Relaxed structures: Fm-3m NiO(100) on C2/m Al2O3(100)

1 cell of NiO(100) on 1 of Al2O3(100), with [011] along [010]; the film is strained by −1.1% and −4.3% in the plane and +1.6% along its normal. The learned potential PET-MAD placed the film on the substrate, for up to three pairs of terminations. DFT then relaxed up to 6 Å on each side of the interface, with the rest of the substrate held and the rest of the film rigid, and the same atoms of each slab alone.

The strained slab of Fm-3m NiO(100) alone (18 Ni and 18 O atoms), relaxed in r2SCAN+rVV10:
36
Lattice="2.9028 0 0 0 5.6097 0 0 0 30.24" pbc="T T F"
O 1.456 1.389 6.671
Ni 0.004 2.789 6.683
O 1.456 4.194 6.671
Ni 0.004 5.593 6.683
Ni 1.456 1.4 8.757
O 0.004 2.804 8.772
Ni 1.456 4.205 8.757
O 0.004 5.609 8.772
O 1.457 1.4 10.892
Ni 0.005 2.803 10.887
O 1.457 4.205 10.892
Ni 0.005 5.608 10.887
Ni 1.458 1.4 13.012
O 0.006 2.802 13.012
Ni 1.458 4.205 13.012
O 0.006 5.607 13.012
Ni 0.006 0.002 15.121
O 1.458 1.405 15.121
Ni 0.006 2.807 15.121
O 1.458 4.21 15.121
O 0.006 0.007 17.229
Ni 1.458 1.41 17.229
O 0.006 2.812 17.229
Ni 1.458 4.215 17.229
Ni 0.005 0.007 19.37
O 1.457 1.41 19.35
Ni 0.005 2.812 19.371
O 1.456 4.215 19.35
O 0.004 0.007 21.484
Ni 1.455 1.41 21.504
O 0.004 2.812 21.485
Ni 1.455 4.215 21.505
Ni 0.004 0.007 23.637
O 1.455 1.41 23.645
Ni 0.004 2.813 23.638
O 1.455 4.214 23.645
